Relaxed point defects in Si2CuAlAs4 (I-4)

Each is one defect in a periodic cell, named by the atoms that it adds and removes. Nearby atoms may have rearranged, and its site needn't be the most stable one. Unless it was free, the lattice is the bulk crystal's, which may come from another functional.

One interstitial H atom (Al6As24Cu6HSi12, charge +1), loosely relaxed in r2SCAN:
49
Lattice="2.7783 -8.3349 -5.4574 2.7783 8.3349 -5.4574 8.3349 -2.7783 5.4574" pbc="T T T"
Si 5.568 -2.773 -8.187
Si 5.514 2.803 -8.196
As 6.899 -4.126 -6.765
As 4.19 -1.449 -6.782
As 9.776 -1.386 -6.786
As 6.907 1.472 -6.802
As 4.2 4.155 -6.769
Cu 5.542 -5.543 -5.461
Si 8.399 -2.806 -5.508
Cu 5.448 0.06 -5.543
Cu 5.543 5.572 -5.454
Si 2.802 2.803 -5.422
H 6.877 -0.152 -4.88
As 4.106 -4.202 -4.159
As 6.968 -6.88 -4.15
As 9.699 -4.208 -4.127
As 12.519 -1.34 -4.148
As 4.131 1.373 -4.097
As 9.702 1.378 -4.139
As 6.967 4.235 -4.137
As 4.12 6.922 -4.143
As 7.146 -1.432 -4.009
Al 5.55 -8.32 -2.748
Si 8.304 -5.531 -2.73
Al 5.435 -2.765 -2.695
Al 11.116 -2.76 -2.722
Si 2.743 0.033 -2.717
Al 5.574 2.799 -2.71
Si 8.429 0.068 -2.623
As 9.65 -6.878 -1.32
As 6.958 -4.16 -1.331
As 4.085 -1.302 -1.295
As 9.718 -1.347 -1.261
As 1.404 1.386 -1.314
As 6.989 1.376 -1.285
As 9.668 4.229 -1.312
Si 11.103 -11.093 0.004
Cu 8.33 -8.315 0.005
Si 5.547 -5.521 0.022
Si 11.077 -5.542 0.011
Cu 8.312 -2.763 -0.002
Si 5.551 0.021 0.021
Cu 8.354 2.79 0.016
As 9.744 -4.099 1.314
As 6.906 -1.409 1.316
As 9.765 1.439 1.328
Al 8.33 -5.52 2.74
Si 5.557 -2.755 2.725
Al 8.312 0.031 2.733

One interstitial H atom (Al6As24Cu6HSi12, charge -1), loosely relaxed in r2SCAN:
49
Lattice="2.7783 -8.3349 -5.4574 2.7783 8.3349 -5.4574 8.3349 -2.7783 5.4574" pbc="T T T"
Si 5.54 -2.782 -8.221
Al 8.296 -0.002 -8.197
As 6.886 -4.132 -6.799
As 4.182 -1.434 -6.806
As 9.743 -1.436 -6.795
As 6.874 1.433 -6.78
As 4.218 4.16 -6.787
Cu 5.503 -5.531 -5.483
Si 8.312 -2.783 -5.465
Cu 5.527 -0.01 -5.48
Cu 11.09 -0.01 -5.475
As 9.664 -4.226 -4.17
As 6.957 -1.357 -4.162
As 12.524 -1.347 -4.162
As 4.096 1.339 -4.166
As 9.683 1.361 -4.175
As 6.93 4.211 -4.174
As 4.122 6.905 -4.183
As 6.89 -6.857 -4.119
As 4.127 -4.179 -4.139
Al 11.084 -2.782 -2.758
Si 8.317 0.015 -2.776
Al 5.524 2.766 -2.774
Si 2.761 -5.543 -2.746
Si 8.262 -5.529 -2.73
Al 5.473 -2.687 -2.678
Si 2.786 0.009 -2.681
Si 8.3 5.51 -2.733
As 9.668 -1.329 -1.35
As 1.385 1.425 -1.375
As 7.039 1.42 -1.409
As 9.622 -6.881 -1.319
As 6.942 -4.156 -1.332
As 9.706 4.226 -1.329
As 4.233 -1.153 -1.241
Cu 2.837 -2.693 -0.091
Si 11.088 -5.558 -0.002
Si 5.536 -5.536 -0.013
Cu 8.37 -2.812 -0.039
Si 0.016 0.045 -0.032
Si 11.111 0.013 -0.018
Cu 8.374 2.815 -0.047
Si 5.856 0.276 0.319
As 9.771 -4.12 1.314
As 6.912 -1.574 1.333
H 6.835 1.051 1.254
As 9.748 1.427 1.279
Al 8.194 0.041 2.631
Al 8.332 -5.548 2.705

One interstitial H atom (Al6As24Cu6HSi12, atomic moments summing to 0.3 μB), loosely relaxed in r2SCAN:
49
Lattice="2.7783 -8.3349 -5.4574 2.7783 8.3349 -5.4574 8.3349 -2.7783 5.4574" pbc="T T T"
Si 5.565 -2.777 -8.182
As 6.901 -4.138 -6.772
As 4.203 -1.43 -6.797
As 9.758 -1.388 -6.789
As 6.902 1.488 -6.811
As 4.19 4.149 -6.775
Cu 5.462 0.089 -5.559
Si 8.392 -2.819 -5.496
Cu 5.536 5.565 -5.456
Cu 5.542 -5.541 -5.447
Si 2.798 2.777 -5.433
H 6.854 -0.063 -4.798
As 4.092 -4.191 -4.167
As 6.978 -6.871 -4.141
As 9.712 -4.208 -4.137
As 12.515 -1.337 -4.148
As 4.134 1.373 -4.109
As 9.679 1.366 -4.137
As 6.967 4.23 -4.141
As 4.115 6.926 -4.145
As 7.14 -1.468 -3.991
Al 5.545 -8.305 -2.751
Si 2.741 -5.531 -2.743
Si 8.325 -5.513 -2.719
Al 5.447 -2.791 -2.693
Al 11.123 -2.765 -2.721
Si 2.762 0.042 -2.709
Al 5.575 2.793 -2.712
Si 8.428 0.03 -2.615
As 9.659 -6.881 -1.315
As 6.958 -4.148 -1.337
As 9.712 -1.386 -1.263
As 4.093 -1.315 -1.299
As 1.408 1.393 -1.318
As 6.988 1.372 -1.307
As 9.665 4.23 -1.316
Si 11.101 -11.084 0
Cu 8.323 -8.317 0.004
Si 5.558 -5.516 0.012
Si 11.088 -5.519 0
Cu 8.305 -2.775 0.022
Si 5.551 0.03 0.014
Cu 8.355 2.781 0.008
As 9.75 -4.098 1.326
As 6.9 -1.405 1.319
As 9.77 1.43 1.316
Al 8.323 -5.526 2.732
Si 5.547 -2.755 2.727
Al 8.317 0.029 2.735
